Relaxed point defects in AsTeSe2 (P1)

Each is one defect in a periodic cell, named by the atoms that it adds and removes. Nearby atoms may have rearranged, and its site needn't be the most stable one. Unless it was free, the lattice is the bulk crystal's, which may come from another functional.

One interstitial Te atom (As12Se24Te13, charge +2), loosely relaxed in r2SCAN+rVV10:
49
Lattice="-5.5651 6.416 -8.3434 3.7761 -5.8805 -9.6519 -4.7863 -11.7144 -0.0916" pbc="T T T"
Se -4.833 -6.128 -15.861
Se -2.65 -0.177 -15.831
Te -0.054 -2.585 -14.754
Te -4.866 -2.454 -14.437
Te -7.681 -8.205 -14.244
Te -3.478 -4.776 -14.175
Te -3.799 -10.392 -13.808
Te -2.106 0.901 -13.59
Se -1.417 -2.484 -12.556
Se -4.195 -8.289 -12.333
Se -6.125 -2.361 -12.203
Se -4.049 3.511 -11.879
As 0.303 -2.522 -10.822
As -4.195 -2.393 -10.769
As -2.395 -8.584 -10.736
Se -2.177 -6.183 -10.713
Se -4.779 -11.86 -10.503
As -6.91 -8.262 -10.46
Se -6.996 -5.87 -10.25
Se -4.336 0.001 -10.32
Se 1.177 -9.339 -9.381
Se -1.165 -15.138 -9.331
As -0.555 -5.687 -8.961
Se -1.121 -3.323 -8.983
As -5.086 -5.349 -8.872
As -3.047 -11.318 -8.843
Se -5.533 -2.979 -8.814
Se -3.728 -9.005 -8.719
As -2.824 0.436 -8.507
Se -3.498 2.787 -8.426
As -7.546 0.617 -8.277
As -9.786 -5.142 -8.064
Se -1.993 -6.328 -7.085
Se -4.27 -12.171 -6.946
Se -6.084 -6.064 -6.735
Se -4.209 -0.396 -6.611
Te -6.279 -2.41 -5.737
Te -1.53 -2.767 -5.38
Te -4.111 -8.551 -5.35
Te -2.868 -10.979 -5.166
Te -4.634 -4.641 -5.155
Te -0.685 -5.362 -5.123
Te -2.808 0.794 -4.819
Se -5.592 -8.568 -3.225
Se -2.969 -2.53 -3.248
As -3.699 -8.618 -1.709
As -1.185 -2.808 -1.607
Se -3.814 -6.239 -1.427
Se -1.178 -0.418 -1.235

One interstitial Te atom (As12Se24Te13, charge +3, atomic moments summing to 0.6 μB), loosely relaxed in r2SCAN+rVV10:
49
Lattice="-5.5651 6.416 -8.3434 3.7761 -5.8805 -9.6519 -4.7863 -11.7144 -0.0916" pbc="T T T"
Se -4.957 -6.125 -15.88
Se -2.636 -0.16 -15.839
Te -0.138 -2.53 -14.659
Te -4.836 -2.477 -14.353
Te -7.739 -8.186 -14.268
Te -3.565 -4.889 -14.138
Te -3.881 -10.565 -13.654
Te -2.181 0.921 -13.587
Se -3.935 -8.243 -12.514
Se -1.528 -2.525 -12.47
Se -6.072 -2.385 -12.099
Se -4.094 3.553 -11.89
As -2.206 -8.524 -10.787
As 0.288 -2.544 -10.845
Se -2.117 -6.117 -10.718
As -4.222 -2.299 -10.57
Se -4.776 -11.87 -10.538
As -6.902 -8.31 -10.535
Se -6.961 -5.918 -10.329
Se -4.424 0.066 -10.214
Se -1.139 -15.102 -9.344
Se 1.066 -9.262 -9.325
As -0.484 -5.659 -8.97
As -3.009 -11.319 -8.929
Se -3.633 -8.98 -8.851
As -5.122 -5.391 -8.859
Se -1.04 -3.298 -8.932
Se -5.781 -3.027 -8.728
As -2.813 0.487 -8.468
Se -3.382 2.859 -8.431
As -7.6 0.698 -8.197
As -9.792 -5.114 -8.096
Se -1.895 -6.353 -7.086
Se -4.246 -12.118 -7
Se -6.158 -6.264 -6.829
Se -4.174 -0.29 -6.584
Te -6.47 -2.743 -5.941
Te -3.998 -8.549 -5.356
Te -4.668 -4.822 -5.32
Te -1.648 -2.765 -5.348
Te -2.778 -10.985 -5.247
Te -0.649 -5.303 -5.136
Te -2.762 0.888 -4.809
Se -5.472 -8.565 -3.241
Se -3.007 -2.606 -3.17
As -3.618 -8.581 -1.688
As -1.228 -2.756 -1.52
Se -3.772 -6.197 -1.447
Se -1.205 -0.361 -1.242
